Relaxed structures: RbSr2TaO5

In RbSr2TaO5, every Sr atom was replaced by Ca or Ba. Each began in the structure of RbSr2TaO5, and the atoms and the lattice relaxed within its symmetry.

RbSr2TaO5 (Immm), relaxed in mBEEF (VASP):
{"group": "Immm", "cell": {"a": 4.03, "b": 6.329, "c": 11.49}, "sites": [["O", "2d", 0, 0.5, 0], ["O", "8l", 0, 0.2123, 0.3717], ["Rb", "2a", 0, 0, 0], ["Sr", "4j", 0, 0.5, 0.2238], ["Ta", "2c", 0, 0, 0.5]]}

RbSr2TaO5 (Immm), relaxed in optB88-vdW (SIESTA):
{"group": "Immm", "cell": {"a": 4.022, "b": 6.272, "c": 11.551}, "sites": [["O", "2d", 0, 0.5, 0], ["O", "8l", 0, 0.2159, 0.371], ["Rb", "2a", 0, 0, 0], ["Sr", "4j", 0, 0.5, 0.2239], ["Ta", "2c", 0, 0, 0.5]]}

RbCa2TaO5 (Immm), relaxed in r2SCAN (our DFT code):
{"group": "Immm", "cell": {"a": 3.985, "b": 6.056, "c": 10.903}, "sites": [["Ca", "4j", 0, 0.5, 0.2239], ["O", "2d", 0, 0.5, 0], ["O", "8l", 0, 0.2192, 0.3642], ["Rb", "2a", 0, 0, 0], ["Ta", "2c", 0, 0, 0.5]]}

RbCa2TaO5 (Immm), relaxed in mBEEF (VASP):
{"group": "Immm", "cell": {"a": 3.992, "b": 6.123, "c": 10.996}, "sites": [["Ca", "4j", 0, 0.5, 0.2226], ["O", "2d", 0, 0.5, 0], ["O", "8l", 0, 0.2167, 0.3655], ["Rb", "2a", 0, 0, 0], ["Ta", "2c", 0, 0, 0.5]]}

RbCa2TaO5 (Immm), relaxed in HSE06 (our DFT code):
{"group": "Immm", "cell": {"a": 3.989, "b": 6.063, "c": 10.898}, "sites": [["Ca", "4j", 0, 0.5, 0.2242], ["O", "2d", 0, 0.5, 0], ["O", "8l", 0, 0.2184, 0.3645], ["Rb", "2a", 0, 0, 0], ["Ta", "2c", 0, 0, 0.5]]}

RbCa2TaO5 (Immm), relaxed in optB88-vdW (SIESTA):
{"group": "Immm", "cell": {"a": 3.995, "b": 6.056, "c": 10.984}, "sites": [["Ca", "4j", 0, 0.5, 0.2239], ["O", "2d", 0, 0.5, 0], ["O", "8l", 0, 0.2208, 0.364], ["Rb", "2a", 0, 0, 0], ["Ta", "2c", 0, 0, 0.5]]}

RbBa2TaO5 (Immm), relaxed in mBEEF (VASP):
{"group": "Immm", "cell": {"a": 4.072, "b": 6.566, "c": 12.055}, "sites": [["Ba", "4j", 0, 0.5, 0.2252], ["O", "2d", 0, 0.5, 0], ["O", "8l", 0, 0.2069, 0.3785], ["Rb", "2a", 0, 0, 0], ["Ta", "2c", 0, 0, 0.5]]}

RbBa2TaO5 (Immm), relaxed in optB88-vdW (SIESTA):
{"group": "Immm", "cell": {"a": 4.065, "b": 6.508, "c": 12.164}, "sites": [["Ba", "4j", 0, 0.5, 0.2257], ["O", "2d", 0, 0.5, 0], ["O", "8l", 0, 0.2113, 0.3784], ["Rb", "2a", 0, 0, 0], ["Ta", "2c", 0, 0, 0.5]]}

RbBa2TaO5 (Immm), held on the lattice of RbSr2TaO5, relaxed in r2SCAN (our DFT code):
{"group": "Immm", "cell": {"a": 4.017, "b": 6.286, "c": 11.46}, "sites": [["Ba", "4j", 0, 0.5, 0.2286], ["O", "2d", 0, 0.5, 0], ["O", "8l", 0, 0.2153, 0.3763], ["Rb", "2a", 0, 0, 0], ["Ta", "2c", 0, 0, 0.5]]}

RbBa2TaO5 (Immm), held on the lattice of RbSr2TaO5, relaxed in PBEsol (our DFT code):
{"group": "Immm", "cell": {"a": 4.004, "b": 6.239, "c": 11.406}, "sites": [["Ba", "4j", 0, 0.5, 0.2274], ["O", "2d", 0, 0.5, 0], ["O", "8l", 0, 0.2165, 0.3755], ["Rb", "2a", 0, 0, 0], ["Ta", "2c", 0, 0, 0.5]]}

RbBa2TaO5 (Immm), held on the lattice of RbSr2TaO5, relaxed in mBEEF (VASP):
{"group": "Immm", "cell": {"a": 4.03, "b": 6.329, "c": 11.49}, "sites": [["Ba", "4j", 0, 0.5, 0.2289], ["O", "2d", 0, 0.5, 0], ["O", "8l", 0, 0.2134, 0.3762], ["Rb", "2a", 0, 0, 0], ["Ta", "2c", 0, 0, 0.5]]}

RbBa2TaO5 (Immm), held on the lattice of RbSr2TaO5, relaxed in HSE06 (our DFT code):
{"group": "Immm", "cell": {"a": 4.02, "b": 6.288, "c": 11.435}, "sites": [["Ba", "4j", 0, 0.5, 0.2285], ["O", "2d", 0, 0.5, 0], ["O", "8l", 0, 0.2142, 0.3759], ["Rb", "2a", 0, 0, 0], ["Ta", "2c", 0, 0, 0.5]]}

RbBa2TaO5 (Immm), held on the lattice of RbSr2TaO5, relaxed in optB88-vdW (SIESTA):
{"group": "Immm", "cell": {"a": 4.022, "b": 6.272, "c": 11.551}, "sites": [["Ba", "4j", 0, 0.5, 0.2276], ["O", "2d", 0, 0.5, 0], ["O", "8l", 0, 0.2175, 0.3765], ["Rb", "2a", 0, 0, 0], ["Ta", "2c", 0, 0, 0.5]]}
